Relaxed structures from a DFT study of these cases:
- a single Co adatom on Ti(0001)
- a 2-atom Co cluster on Ti(0001)
- a 3-atom Co cluster on Ti(0001)
- a 4-atom Co cluster on Ti(0001)
- a 5-atom Co cluster on Ti(0001)
- a 6-atom Co cluster on Ti(0001)

They can include metastable forms and reference structures, such as a clean host or a free molecule. Learned potentials proposed many of the starting structures, and made any amorphous part.

A clean slab (Ti64, net moment 0.5 μB), relaxed in r2SCAN+rVV10 with the first 32 atoms held:
64
Lattice="11.712 0 0 5.856 10.1429 0 0 0 25.4" pbc="T T F"
Ti 0 0 2
Ti 2.928 0 2
Ti 5.856 0 2
Ti 8.784 0 2
Ti 1.464 2.536 2
Ti 4.392 2.536 2
Ti 7.32 2.536 2
Ti 10.248 2.536 2
Ti 2.928 5.071 2
Ti 5.856 5.071 2
Ti 8.784 5.071 2
Ti 11.712 5.071 2
Ti 4.392 7.607 2
Ti 7.32 7.607 2
Ti 10.248 7.607 2
Ti 13.176 7.607 2
Ti 2.928 1.69 4.313
Ti 5.856 1.69 4.313
Ti 8.784 1.69 4.313
Ti 11.712 1.69 4.313
Ti 4.392 4.226 4.313
Ti 7.32 4.226 4.313
Ti 10.248 4.226 4.313
Ti 13.176 4.226 4.313
Ti 5.856 6.762 4.313
Ti 8.784 6.762 4.313
Ti 11.712 6.762 4.313
Ti 14.64 6.762 4.313
Ti 7.32 9.298 4.313
Ti 10.248 9.298 4.313
Ti 13.176 9.298 4.313
Ti 16.104 9.298 4.313
Ti 0 0 6.778
Ti 2.928 0 6.778
Ti 5.856 0 6.778
Ti 8.784 0 6.778
Ti 1.464 2.536 6.778
Ti 4.392 2.536 6.778
Ti 7.32 2.536 6.778
Ti 10.248 2.536 6.778
Ti 2.928 5.071 6.778
Ti 5.856 5.071 6.778
Ti 8.784 5.071 6.778
Ti 11.712 5.071 6.778
Ti 4.392 7.607 6.778
Ti 7.32 7.607 6.778
Ti 10.248 7.607 6.778
Ti 13.176 7.607 6.778
Ti 2.928 1.69 8.977
Ti 5.856 1.69 8.977
Ti 8.784 1.69 8.977
Ti 11.712 1.69 8.977
Ti 4.392 4.226 8.977
Ti 7.32 4.226 8.977
Ti 10.248 4.226 8.977
Ti 13.176 4.226 8.977
Ti 5.856 6.762 8.977
Ti 8.784 6.762 8.977
Ti 11.712 6.762 8.977
Ti 14.64 6.762 8.977
Ti 7.32 9.298 8.977
Ti 10.248 9.298 8.977
Ti 13.176 9.298 8.977
Ti 16.104 9.298 8.977

A clean slab (Ti64, net moment 17.2 μB), relaxed in PBEsol with the first 32 atoms held:
64
Lattice="11.6044 0 0 5.8022 10.0497 0 0 0 25.1666" pbc="T T F"
Ti 0 0 1.982
Ti 2.901 0 1.982
Ti 5.802 0 1.982
Ti 8.703 0 1.982
Ti 1.451 2.512 1.982
Ti 4.352 2.512 1.982
Ti 7.253 2.512 1.982
Ti 10.154 2.512 1.982
Ti 2.901 5.025 1.982
Ti 5.802 5.025 1.982
Ti 8.703 5.025 1.982
Ti 11.604 5.025 1.982
Ti 4.352 7.537 1.982
Ti 7.253 7.537 1.982
Ti 10.154 7.537 1.982
Ti 13.055 7.537 1.982
Ti 2.901 1.675 4.273
Ti 5.802 1.675 4.273
Ti 8.703 1.675 4.273
Ti 11.604 1.675 4.273
Ti 4.352 4.187 4.273
Ti 7.253 4.187 4.273
Ti 10.154 4.187 4.273
Ti 13.055 4.187 4.273
Ti 5.802 6.7 4.273
Ti 8.703 6.7 4.273
Ti 11.604 6.7 4.273
Ti 14.506 6.7 4.273
Ti 7.253 9.212 4.273
Ti 10.154 9.212 4.273
Ti 13.055 9.212 4.273
Ti 15.956 9.212 4.273
Ti 0 0 6.656
Ti 2.901 0 6.656
Ti 5.802 0 6.656
Ti 8.703 0 6.656
Ti 1.451 2.512 6.656
Ti 4.352 2.512 6.656
Ti 7.253 2.512 6.656
Ti 10.154 2.512 6.656
Ti 2.901 5.025 6.656
Ti 5.802 5.025 6.656
Ti 8.703 5.025 6.656
Ti 11.604 5.025 6.656
Ti 4.352 7.537 6.656
Ti 7.253 7.537 6.656
Ti 10.154 7.537 6.656
Ti 13.055 7.537 6.656
Ti 2.901 1.675 8.8
Ti 5.802 1.675 8.8
Ti 8.703 1.675 8.8
Ti 11.604 1.675 8.8
Ti 4.352 4.187 8.8
Ti 7.253 4.187 8.8
Ti 10.154 4.187 8.8
Ti 13.055 4.187 8.8
Ti 5.802 6.7 8.8
Ti 8.703 6.7 8.8
Ti 11.604 6.7 8.8
Ti 14.506 6.7 8.8
Ti 7.253 9.212 8.8
Ti 10.154 9.212 8.8
Ti 13.055 9.212 8.8
Ti 15.956 9.212 8.8

A clean slab (Ti64, net moment 17.1 μB), relaxed in PBEsol with the first 32 atoms held:
64
Lattice="11.6044 0 0 5.8022 10.0497 0 0 0 25.1666" pbc="T T F"
Ti 0 0 1.982
Ti 2.901 0 1.982
Ti 5.802 0 1.982
Ti 8.703 0 1.982
Ti 1.451 2.512 1.982
Ti 4.352 2.512 1.982
Ti 7.253 2.512 1.982
Ti 10.154 2.512 1.982
Ti 2.901 5.025 1.982
Ti 5.802 5.025 1.982
Ti 8.703 5.025 1.982
Ti 11.604 5.025 1.982
Ti 4.352 7.537 1.982
Ti 7.253 7.537 1.982
Ti 10.154 7.537 1.982
Ti 13.055 7.537 1.982
Ti 2.901 1.675 4.273
Ti 5.802 1.675 4.273
Ti 8.703 1.675 4.273
Ti 11.604 1.675 4.273
Ti 4.352 4.187 4.273
Ti 7.253 4.187 4.273
Ti 10.154 4.187 4.273
Ti 13.055 4.187 4.273
Ti 5.802 6.7 4.273
Ti 8.703 6.7 4.273
Ti 11.604 6.7 4.273
Ti 14.506 6.7 4.273
Ti 7.253 9.212 4.273
Ti 10.154 9.212 4.273
Ti 13.055 9.212 4.273
Ti 15.956 9.212 4.273
Ti 0 0 6.656
Ti 2.901 0 6.656
Ti 5.802 0 6.656
Ti 8.703 0 6.656
Ti 1.451 2.512 6.656
Ti 4.352 2.512 6.656
Ti 7.253 2.512 6.656
Ti 10.154 2.512 6.656
Ti 2.901 5.025 6.656
Ti 5.802 5.025 6.656
Ti 8.703 5.025 6.656
Ti 11.604 5.025 6.656
Ti 4.352 7.537 6.656
Ti 7.253 7.537 6.656
Ti 10.154 7.537 6.656
Ti 13.055 7.537 6.656
Ti 2.901 1.675 8.8
Ti 5.802 1.675 8.8
Ti 8.703 1.675 8.8
Ti 11.604 1.675 8.8
Ti 4.352 4.187 8.8
Ti 7.253 4.187 8.8
Ti 10.154 4.187 8.8
Ti 13.055 4.187 8.8
Ti 5.802 6.7 8.8
Ti 8.703 6.7 8.8
Ti 11.604 6.7 8.8
Ti 14.506 6.7 8.8
Ti 7.253 9.212 8.8
Ti 10.154 9.212 8.8
Ti 13.055 9.212 8.8
Ti 15.956 9.212 8.8

A slab (CoTi64, net moment 13.8 μB), relaxed in PBEsol with the first 32 atoms held:
65
Lattice="11.6044 0 0 5.8022 10.0497 0 0 0 25.1666" pbc="T T F"
Ti 0 0 1.982
Ti 2.901 0 1.982
Ti 5.802 0 1.982
Ti 8.703 0 1.982
Ti 1.45 2.512 1.982
Ti 4.352 2.512 1.982
Ti 7.253 2.512 1.982
Ti 10.154 2.512 1.982
Ti 2.901 5.025 1.982
Ti 5.802 5.025 1.982
Ti 8.703 5.025 1.982
Ti 11.604 5.025 1.982
Ti 4.352 7.537 1.982
Ti 7.253 7.537 1.982
Ti 10.154 7.537 1.982
Ti 13.055 7.537 1.982
Ti 2.901 1.675 4.273
Ti 5.802 1.675 4.273
Ti 8.703 1.675 4.273
Ti 11.604 1.675 4.273
Ti 4.352 4.187 4.273
Ti 7.253 4.187 4.273
Ti 10.154 4.187 4.273
Ti 13.055 4.187 4.273
Ti 5.802 6.7 4.273
Ti 8.703 6.7 4.273
Ti 11.604 6.7 4.273
Ti 14.506 6.7 4.273
Ti 7.253 9.212 4.273
Ti 10.154 9.212 4.273
Ti 13.055 9.212 4.273
Ti 15.956 9.212 4.273
Ti 0.056 0.033 6.628
Ti 8.641 0.029 6.63
Ti 4.349 2.511 6.647
Ti 8.676 5.009 6.575
Ti 11.632 5.016 6.579
Ti 4.345 7.469 6.63
Ti 10.16 7.566 6.579
Ti 10.155 2.425 6.662
Ti 7.273 2.561 6.693
Ti 13.026 2.555 6.691
Ti 5.855 5.018 6.693
Ti 14.461 5.02 6.689
Ti 7.178 7.583 6.662
Ti 13.119 7.574 6.667
Ti 8.726 10.004 6.691
Ti 11.578 10.014 6.689
Ti 10.153 4.22 8.731
Ti 8.731 6.683 8.73
Ti 11.564 6.677 8.749
Ti 15.954 9.211 8.685
Ti 8.677 1.641 8.839
Ti 11.624 1.637 8.845
Ti 2.903 1.676 8.785
Ti 5.795 1.68 8.787
Ti 4.353 4.179 8.787
Ti 5.759 6.694 8.839
Ti 14.538 6.69 8.841
Ti 7.23 9.249 8.845
Ti 13.063 9.246 8.84
Ti 7.33 4.232 8.884
Ti 12.986 4.226 8.873
Ti 10.152 9.133 8.873
Co 10.124 5.846 10.301

A slab (CoTi64, net moment 4.7 μB), relaxed in r2SCAN+rVV10 with the first 32 atoms held:
65
Lattice="11.712 0 0 5.856 10.1429 0 0 0 25.4" pbc="T T F"
Ti 0 0 2
Ti 2.928 0 2
Ti 5.856 0 2
Ti 8.784 0 2
Ti 1.464 2.535 2
Ti 4.392 2.535 2
Ti 7.32 2.535 2
Ti 10.248 2.535 2
Ti 2.928 5.072 2
Ti 5.856 5.072 2
Ti 8.784 5.072 2
Ti 11.712 5.072 2
Ti 4.392 7.607 2
Ti 7.32 7.607 2
Ti 10.248 7.607 2
Ti 13.176 7.607 2
Ti 2.928 1.691 4.313
Ti 5.856 1.691 4.313
Ti 8.784 1.691 4.313
Ti 11.712 1.691 4.313
Ti 4.392 4.226 4.313
Ti 7.32 4.226 4.313
Ti 10.248 4.226 4.313
Ti 13.176 4.226 4.313
Ti 5.856 6.762 4.313
Ti 8.784 6.762 4.313
Ti 11.712 6.762 4.313
Ti 14.64 6.762 4.313
Ti 7.32 9.297 4.313
Ti 10.248 9.297 4.313
Ti 13.176 9.297 4.313
Ti 16.104 9.297 4.313
Ti 10.257 2.477 6.735
Ti 8.779 5.069 6.666
Ti 11.747 5.121 6.73
Ti 7.274 7.645 6.736
Ti 10.307 7.613 6.73
Ti 5.857 0.036 6.793
Ti 4.381 2.529 6.774
Ti 13.143 2.538 6.788
Ti 7.332 2.594 6.814
Ti 2.96 5.053 6.793
Ti 5.913 5.053 6.814
Ti 13.16 7.598 6.805
Ti 16.082 7.585 6.78
Ti 5.854 10.141 6.78
Ti 8.769 10.114 6.79
Ti 14.611 10.135 6.781
Ti 10.264 4.203 8.844
Ti 8.773 6.788 8.847
Ti 2.934 1.696 8.963
Ti 5.878 1.741 8.986
Ti 8.787 1.683 8.977
Ti 11.703 1.667 8.989
Ti 4.446 4.219 8.987
Ti 13.156 4.229 8.981
Ti 14.607 6.743 8.99
Ti 5.851 6.769 8.977
Ti 7.296 9.302 8.991
Ti 10.243 9.278 8.98
Ti 13.143 9.278 8.992
Ti 16.085 9.285 8.958
Ti 7.489 4.322 9.091
Ti 11.632 6.716 9.06
Co 9.748 5.626 10.53

A clean slab (Ti64, net moment 1.9 μB), relaxed in RPBE with the first 32 atoms held:
64
Lattice="11.8676 0 0 5.9338 10.2777 0 0 0 25.7376" pbc="T T F"
Ti 0 0 2.027
Ti 2.967 0 2.027
Ti 5.934 0 2.027
Ti 8.901 0 2.027
Ti 1.484 2.569 2.027
Ti 4.45 2.569 2.027
Ti 7.417 2.569 2.027
Ti 10.384 2.569 2.027
Ti 2.967 5.139 2.027
Ti 5.934 5.139 2.027
Ti 8.901 5.139 2.027
Ti 11.868 5.139 2.027
Ti 4.45 7.708 2.027
Ti 7.417 7.708 2.027
Ti 10.384 7.708 2.027
Ti 13.351 7.708 2.027
Ti 2.967 1.713 4.37
Ti 5.934 1.713 4.37
Ti 8.901 1.713 4.37
Ti 11.868 1.713 4.37
Ti 4.45 4.282 4.37
Ti 7.417 4.282 4.37
Ti 10.384 4.282 4.37
Ti 13.351 4.282 4.37
Ti 5.934 6.852 4.37
Ti 8.901 6.852 4.37
Ti 11.868 6.852 4.37
Ti 14.835 6.852 4.37
Ti 7.417 9.421 4.37
Ti 10.384 9.421 4.37
Ti 13.351 9.421 4.37
Ti 16.318 9.421 4.37
Ti 0 0 6.822
Ti 2.967 0 6.822
Ti 5.934 0 6.822
Ti 8.901 0 6.822
Ti 1.484 2.569 6.822
Ti 4.45 2.569 6.822
Ti 7.417 2.569 6.822
Ti 10.384 2.569 6.822
Ti 2.967 5.139 6.822
Ti 5.934 5.139 6.822
Ti 8.901 5.139 6.822
Ti 11.868 5.139 6.822
Ti 4.45 7.708 6.822
Ti 7.417 7.708 6.822
Ti 10.384 7.708 6.822
Ti 13.351 7.708 6.822
Ti 2.967 1.713 9.029
Ti 5.934 1.713 9.029
Ti 8.901 1.713 9.029
Ti 11.868 1.713 9.029
Ti 4.45 4.282 9.029
Ti 7.417 4.282 9.029
Ti 10.384 4.282 9.029
Ti 13.351 4.282 9.029
Ti 5.934 6.852 9.029
Ti 8.901 6.852 9.029
Ti 11.868 6.852 9.029
Ti 14.835 6.852 9.029
Ti 7.417 9.421 9.029
Ti 10.384 9.421 9.029
Ti 13.351 9.421 9.029
Ti 16.318 9.421 9.029

A slab (CoTi64, net moment 6.7 μB), relaxed in RPBE with the first 32 atoms held:
65
Lattice="11.8676 0 0 5.9338 10.2777 0 0 0 25.7376" pbc="T T F"
Ti 0 0 2.027
Ti 2.967 0 2.027
Ti 5.934 0 2.027
Ti 8.9 0 2.027
Ti 1.483 2.569 2.027
Ti 4.451 2.569 2.027
Ti 7.418 2.569 2.027
Ti 10.384 2.569 2.027
Ti 2.967 5.139 2.027
Ti 5.934 5.139 2.027
Ti 8.9 5.139 2.027
Ti 11.867 5.139 2.027
Ti 4.451 7.708 2.027
Ti 7.418 7.708 2.027
Ti 10.384 7.708 2.027
Ti 13.351 7.708 2.027
Ti 2.967 1.713 4.37
Ti 5.934 1.713 4.37
Ti 8.9 1.713 4.37
Ti 11.867 1.713 4.37
Ti 4.451 4.282 4.37
Ti 7.418 4.282 4.37
Ti 10.384 4.282 4.37
Ti 13.351 4.282 4.37
Ti 5.934 6.852 4.37
Ti 8.9 6.852 4.37
Ti 11.867 6.852 4.37
Ti 14.835 6.852 4.37
Ti 7.418 9.421 4.37
Ti 10.384 9.421 4.37
Ti 13.351 9.421 4.37
Ti 16.318 9.421 4.37
Ti 8.884 5.129 6.748
Ti 0.029 0.017 6.822
Ti 8.87 0.016 6.822
Ti 10.385 2.522 6.813
Ti 4.45 2.569 6.816
Ti 7.429 2.594 6.847
Ti 13.339 2.591 6.845
Ti 5.961 5.136 6.846
Ti 11.885 5.132 6.752
Ti 14.811 5.136 6.846
Ti 4.449 7.673 6.823
Ti 7.377 7.733 6.813
Ti 10.387 7.726 6.752
Ti 13.387 7.729 6.815
Ti 8.914 10.256 6.845
Ti 11.854 10.259 6.846
Ti 2.976 1.718 9.016
Ti 5.926 1.719 9.017
Ti 8.893 1.705 9.042
Ti 11.875 1.705 9.043
Ti 4.452 4.273 9.016
Ti 10.383 4.324 8.978
Ti 5.923 6.848 9.042
Ti 8.936 6.83 8.979
Ti 11.826 6.828 8.988
Ti 14.842 6.847 9.043
Ti 7.414 9.432 9.043
Ti 13.351 9.43 9.042
Ti 16.317 9.421 8.982
Ti 7.484 4.322 9.066
Ti 13.288 4.317 9.061
Ti 10.383 9.349 9.061
Co 10.369 5.987 10.603

A slab (Co2Ti64, net moment 12.6 μB), relaxed in PBEsol with the first 32 atoms held:
66
Lattice="11.6044 0 0 5.8022 10.0497 0 0 0 25.1666" pbc="T T F"
Ti 0 0 1.982
Ti 2.901 0 1.982
Ti 5.802 0 1.982
Ti 8.703 0 1.982
Ti 1.45 2.512 1.982
Ti 4.352 2.512 1.982
Ti 7.253 2.512 1.982
Ti 10.154 2.512 1.982
Ti 2.901 5.025 1.982
Ti 5.802 5.025 1.982
Ti 8.703 5.025 1.982
Ti 11.604 5.025 1.982
Ti 4.352 7.537 1.982
Ti 7.253 7.537 1.982
Ti 10.154 7.537 1.982
Ti 13.055 7.537 1.982
Ti 2.901 1.675 4.273
Ti 5.802 1.675 4.273
Ti 8.703 1.675 4.273
Ti 11.604 1.675 4.273
Ti 4.352 4.187 4.273
Ti 7.253 4.187 4.273
Ti 10.154 4.187 4.273
Ti 13.055 4.187 4.273
Ti 5.802 6.7 4.273
Ti 8.703 6.7 4.273
Ti 11.604 6.7 4.273
Ti 14.506 6.7 4.273
Ti 7.253 9.212 4.273
Ti 10.154 9.212 4.273
Ti 13.055 9.212 4.273
Ti 15.956 9.212 4.273
Ti 5.855 0.07 6.546
Ti 10.219 7.51 6.52
Ti 2.793 0.047 6.592
Ti 10.197 2.535 6.618
Ti 1.482 2.56 6.647
Ti 13.021 7.461 6.647
Ti 7.227 7.602 6.61
Ti 14.592 10.034 6.643
Ti 4.39 2.432 6.728
Ti 7.181 2.496 6.67
Ti 8.695 4.9 6.651
Ti 2.915 5.031 6.668
Ti 5.864 5.069 6.694
Ti 11.558 5.063 6.74
Ti 15.916 7.529 6.702
Ti 5.797 10.023 6.683
Ti 10.127 9.246 8.636
Ti 8.72 1.712 8.747
Ti 8.719 6.698 8.664
Ti 13.035 9.199 8.731
Ti 2.862 1.694 8.843
Ti 11.63 1.696 8.764
Ti 4.367 4.184 8.787
Ti 13.071 4.219 8.823
Ti 5.84 6.744 8.848
Ti 5.846 1.546 8.937
Ti 7.211 4.1 8.861
Ti 10.138 4.112 8.87
Ti 14.461 6.702 8.854
Ti 7.321 9.162 8.921
Ti 15.993 9.185 8.863
Ti 11.504 6.847 8.963
Co 9.021 8.109 10.289
Co 11.51 8.765 10.336

A slab (Co2Ti64, net moment 12.6 μB), relaxed in PBEsol with the first 32 atoms held:
66
Lattice="11.6044 0 0 5.8022 10.0497 0 0 0 25.1666" pbc="T T F"
Ti 0 0 1.982
Ti 2.901 0 1.982
Ti 5.802 0 1.982
Ti 8.703 0 1.982
Ti 1.45 2.512 1.982
Ti 4.352 2.512 1.982
Ti 7.253 2.512 1.982
Ti 10.154 2.512 1.982
Ti 2.901 5.025 1.982
Ti 5.802 5.025 1.982
Ti 8.703 5.025 1.982
Ti 11.604 5.025 1.982
Ti 4.352 7.537 1.982
Ti 7.253 7.537 1.982
Ti 10.154 7.537 1.982
Ti 13.055 7.537 1.982
Ti 2.901 1.675 4.273
Ti 5.802 1.675 4.273
Ti 8.703 1.675 4.273
Ti 11.604 1.675 4.273
Ti 4.352 4.187 4.273
Ti 7.253 4.187 4.273
Ti 10.154 4.187 4.273
Ti 13.055 4.187 4.273
Ti 5.802 6.7 4.273
Ti 8.703 6.7 4.273
Ti 11.604 6.7 4.273
Ti 14.506 6.7 4.273
Ti 7.253 9.212 4.273
Ti 10.154 9.212 4.273
Ti 13.055 9.212 4.273
Ti 15.956 9.212 4.273
Ti 12.967 7.556 6.546
Ti 15.943 7.612 6.522
Ti 2.857 0.038 6.621
Ti 8.784 0.016 6.645
Ti 5.766 0.099 6.647
Ti 12.994 2.532 6.648
Ti 2.913 4.923 6.596
Ti 5.761 4.976 6.613
Ti 4.368 2.543 6.684
Ti 7.28 2.491 6.705
Ti 10.134 2.521 6.668
Ti 8.636 5.061 6.689
Ti 11.65 5.11 6.727
Ti 10.205 7.499 6.669
Ti 7.369 7.6 6.652
Ti 5.799 9.994 6.738
Ti 14.483 6.677 8.645
Ti 5.794 6.725 8.662
Ti 13.071 9.21 8.728
Ti 2.865 1.699 8.765
Ti 11.568 1.681 8.819
Ti 7.196 4.209 8.847
Ti 10.143 4.203 8.782
Ti 13.057 4.158 8.844
Ti 10.108 9.22 8.751
Ti 8.716 1.637 8.859
Ti 5.797 1.734 8.862
Ti 4.355 4.293 8.93
Ti 8.799 6.711 8.86
Ti 11.683 6.81 8.933
Ti 7.324 9.242 8.874
Ti 15.878 9.065 8.959
Co 4.426 6.298 10.294
Co 14.227 8.134 10.341

A slab (Co2Ti64, net moment 7.5 μB), relaxed in r2SCAN+rVV10 with the first 32 atoms held:
66
Lattice="11.712 0 0 5.856 10.1429 0 0 0 25.4" pbc="T T F"
Ti 0 0 2
Ti 2.928 0 2
Ti 5.856 0 2
Ti 8.784 0 2
Ti 1.464 2.535 2
Ti 4.392 2.535 2
Ti 7.32 2.535 2
Ti 10.248 2.535 2
Ti 2.928 5.072 2
Ti 5.856 5.072 2
Ti 8.784 5.072 2
Ti 11.712 5.072 2
Ti 4.392 7.607 2
Ti 7.32 7.607 2
Ti 10.248 7.607 2
Ti 13.176 7.607 2
Ti 2.928 1.691 4.313
Ti 5.856 1.691 4.313
Ti 8.784 1.691 4.313
Ti 11.712 1.691 4.313
Ti 4.392 4.226 4.313
Ti 7.32 4.226 4.313
Ti 10.248 4.226 4.313
Ti 13.176 4.226 4.313
Ti 5.856 6.762 4.313
Ti 8.784 6.762 4.313
Ti 11.712 6.762 4.313
Ti 14.64 6.762 4.313
Ti 7.32 9.297 4.313
Ti 10.248 9.297 4.313
Ti 13.176 9.297 4.313
Ti 16.104 9.297 4.313
Ti 5.942 0.042 6.643
Ti 10.251 7.528 6.645
Ti 2.808 0.039 6.678
Ti 7.32 7.644 6.746
Ti 4.425 2.446 6.824
Ti 7.291 2.525 6.802
Ti 10.263 2.554 6.781
Ti 13.198 2.587 6.805
Ti 8.743 5.033 6.774
Ti 2.945 5.052 6.777
Ti 5.858 5.07 6.785
Ti 11.71 5.12 6.832
Ti 13.103 7.567 6.789
Ti 16.069 7.618 6.797
Ti 5.851 10.125 6.79
Ti 14.699 10.131 6.752
Ti 10.235 9.35 8.677
Ti 8.786 6.785 8.927
Ti 13.223 9.305 8.915
Ti 2.933 1.638 9.028
Ti 8.797 1.684 8.959
Ti 11.745 1.685 8.963
Ti 4.386 4.175 8.969
Ti 7.287 4.188 8.994
Ti 10.244 4.251 8.995
Ti 13.161 4.291 9.004
Ti 5.876 6.758 8.967
Ti 14.606 6.755 8.979
Ti 7.373 9.271 9.034
Ti 16.142 9.294 8.998
Ti 5.889 1.557 9.089
Ti 11.603 6.926 9.147
Co 9.323 8.334 10.541
Co 11.543 9.301 10.578

A slab (Co2Ti64, net moment 8 μB), relaxed in RPBE with the first 32 atoms held:
66
Lattice="11.8676 0 0 5.9338 10.2777 0 0 0 25.7376" pbc="T T F"
Ti 0 0 2.027
Ti 2.967 0 2.027
Ti 5.934 0 2.027
Ti 8.9 0 2.027
Ti 1.483 2.569 2.027
Ti 4.451 2.569 2.027
Ti 7.418 2.569 2.027
Ti 10.384 2.569 2.027
Ti 2.967 5.139 2.027
Ti 5.934 5.139 2.027
Ti 8.9 5.139 2.027
Ti 11.867 5.139 2.027
Ti 4.451 7.708 2.027
Ti 7.418 7.708 2.027
Ti 10.384 7.708 2.027
Ti 13.351 7.708 2.027
Ti 2.967 1.713 4.37
Ti 5.934 1.713 4.37
Ti 8.9 1.713 4.37
Ti 11.867 1.713 4.37
Ti 4.451 4.282 4.37
Ti 7.418 4.282 4.37
Ti 10.384 4.282 4.37
Ti 13.351 4.282 4.37
Ti 5.934 6.852 4.37
Ti 8.9 6.852 4.37
Ti 11.867 6.852 4.37
Ti 14.835 6.852 4.37
Ti 7.418 9.421 4.37
Ti 10.384 9.421 4.37
Ti 13.351 9.421 4.37
Ti 16.318 9.421 4.37
Ti 5.958 0.048 6.74
Ti 10.427 7.704 6.697
Ti 2.906 0.02 6.766
Ti 1.498 2.591 6.838
Ti 7.379 2.552 6.838
Ti 10.403 2.579 6.816
Ti 8.905 5.058 6.811
Ti 5.979 5.18 6.84
Ti 14.828 5.151 6.838
Ti 13.336 7.669 6.792
Ti 7.385 7.751 6.77
Ti 5.936 10.264 6.842
Ti 14.88 10.268 6.812
Ti 4.478 2.526 6.868
Ti 11.833 5.155 6.855
Ti 16.3 7.685 6.875
Ti 8.918 6.871 8.916
Ti 2.951 1.698 9.041
Ti 8.91 1.72 9.001
Ti 11.879 1.717 9.019
Ti 7.389 4.245 9.046
Ti 4.463 4.308 9.007
Ti 13.353 4.309 9.038
Ti 10.378 9.411 8.953
Ti 13.308 9.405 8.989
Ti 5.96 1.635 9.093
Ti 10.381 4.24 9.058
Ti 5.995 6.875 9.07
Ti 11.809 6.946 9.1
Ti 14.774 6.87 9.072
Ti 7.49 9.382 9.107
Ti 16.332 9.416 9.051
Co 9.086 8.338 10.596
Co 11.815 8.698 10.639

A slab (Co3Ti64, net moment 12 μB), relaxed in PBEsol with the first 32 atoms held:
67
Lattice="11.6044 0 0 5.8022 10.0497 0 0 0 25.1666" pbc="T T F"
Ti 0 0 1.982
Ti 2.901 0 1.982
Ti 5.802 0 1.982
Ti 8.703 0 1.982
Ti 1.45 2.512 1.982
Ti 4.352 2.512 1.982
Ti 7.253 2.512 1.982
Ti 10.154 2.512 1.982
Ti 2.901 5.025 1.982
Ti 5.802 5.025 1.982
Ti 8.703 5.025 1.982
Ti 11.604 5.025 1.982
Ti 4.352 7.537 1.982
Ti 7.253 7.537 1.982
Ti 10.154 7.537 1.982
Ti 13.055 7.537 1.982
Ti 2.901 1.675 4.273
Ti 5.802 1.675 4.273
Ti 8.703 1.675 4.273
Ti 11.604 1.675 4.273
Ti 4.352 4.187 4.273
Ti 7.253 4.187 4.273
Ti 10.154 4.187 4.273
Ti 13.055 4.187 4.273
Ti 5.802 6.7 4.273
Ti 8.703 6.7 4.273
Ti 11.604 6.7 4.273
Ti 14.506 6.7 4.273
Ti 7.253 9.212 4.273
Ti 10.154 9.212 4.273
Ti 13.055 9.212 4.273
Ti 15.956 9.212 4.273
Ti 4.388 2.397 6.499
Ti 14.42 4.991 6.533
Ti 8.619 9.993 6.542
Ti 5.872 0.059 6.622
Ti 10.113 2.482 6.649
Ti 12.986 2.611 6.648
Ti 8.712 4.971 6.643
Ti 5.929 5.107 6.575
Ti 10.17 7.427 6.626
Ti 4.394 7.499 6.619
Ti 11.684 5.019 6.736
Ti 7.252 7.594 6.733
Ti 12.965 7.609 6.675
Ti 5.859 10.041 6.734
Ti 14.521 9.989 6.706
Ti 7.162 2.55 6.753
Ti 4.414 4.178 8.554
Ti 2.849 1.653 8.687
Ti 14.499 6.675 8.715
Ti 10.137 9.221 8.664
Ti 8.676 1.654 8.817
Ti 11.557 1.709 8.823
Ti 10.183 4.161 8.795
Ti 8.701 6.635 8.807
Ti 15.975 9.143 8.846
Ti 7.269 4.247 8.879
Ti 5.727 6.671 8.91
Ti 11.58 6.679 8.883
Ti 7.356 9.261 8.948
Ti 12.986 9.287 8.88
Ti 5.634 1.653 8.98
Ti 13.271 4.202 9.055
Co 3.956 0.632 10.348
Co 3.63 3.122 10.298
Co 3.982 5.607 10.285

A slab (Co3Ti64, net moment 10.7 μB), relaxed in r2SCAN+rVV10 with the first 32 atoms held:
67
Lattice="11.712 0 0 5.856 10.1429 0 0 0 25.4" pbc="T T F"
Ti 0 0 2
Ti 2.928 0 2
Ti 5.856 0 2
Ti 8.784 0 2
Ti 1.464 2.535 2
Ti 4.392 2.535 2
Ti 7.32 2.535 2
Ti 10.248 2.535 2
Ti 2.928 5.072 2
Ti 5.856 5.072 2
Ti 8.784 5.072 2
Ti 11.712 5.072 2
Ti 4.392 7.607 2
Ti 7.32 7.607 2
Ti 10.248 7.607 2
Ti 13.176 7.607 2
Ti 2.928 1.691 4.313
Ti 5.856 1.691 4.313
Ti 8.784 1.691 4.313
Ti 11.712 1.691 4.313
Ti 4.392 4.226 4.313
Ti 7.32 4.226 4.313
Ti 10.248 4.226 4.313
Ti 13.176 4.226 4.313
Ti 5.856 6.762 4.313
Ti 8.784 6.762 4.313
Ti 11.712 6.762 4.313
Ti 14.64 6.762 4.313
Ti 7.32 9.297 4.313
Ti 10.248 9.297 4.313
Ti 13.176 9.297 4.313
Ti 16.104 9.297 4.313
Ti 4.42 2.443 6.606
Ti 13.146 2.642 6.744
Ti 14.555 5.103 6.652
Ti 5.951 5.171 6.681
Ti 10.265 7.539 6.739
Ti 8.742 10.079 6.665
Ti 0.072 0.018 6.832
Ti 5.888 0.064 6.777
Ti 10.213 2.513 6.781
Ti 7.215 2.572 6.842
Ti 8.794 5.02 6.805
Ti 11.747 5.049 6.829
Ti 4.408 7.596 6.755
Ti 7.307 7.655 6.822
Ti 13.133 7.671 6.791
Ti 14.649 10.137 6.799
Ti 4.425 4.218 8.654
Ti 2.881 1.635 8.798
Ti 14.66 6.754 8.929
Ti 10.239 9.264 8.862
Ti 8.708 1.722 8.981
Ti 11.725 1.749 8.991
Ti 10.294 4.199 8.99
Ti 7.24 4.271 9.05
Ti 8.776 6.737 8.959
Ti 11.727 6.735 8.998
Ti 5.81 6.755 9.033
Ti 13.141 9.345 9.014
Ti 16.121 9.299 8.975
Ti 13.37 4.247 9.147
Ti 7.428 9.329 9.084
Ti 5.689 1.677 9.159
Co 3.763 3.057 10.504
Co 3.867 0.61 10.636
Co 4.099 5.482 10.587
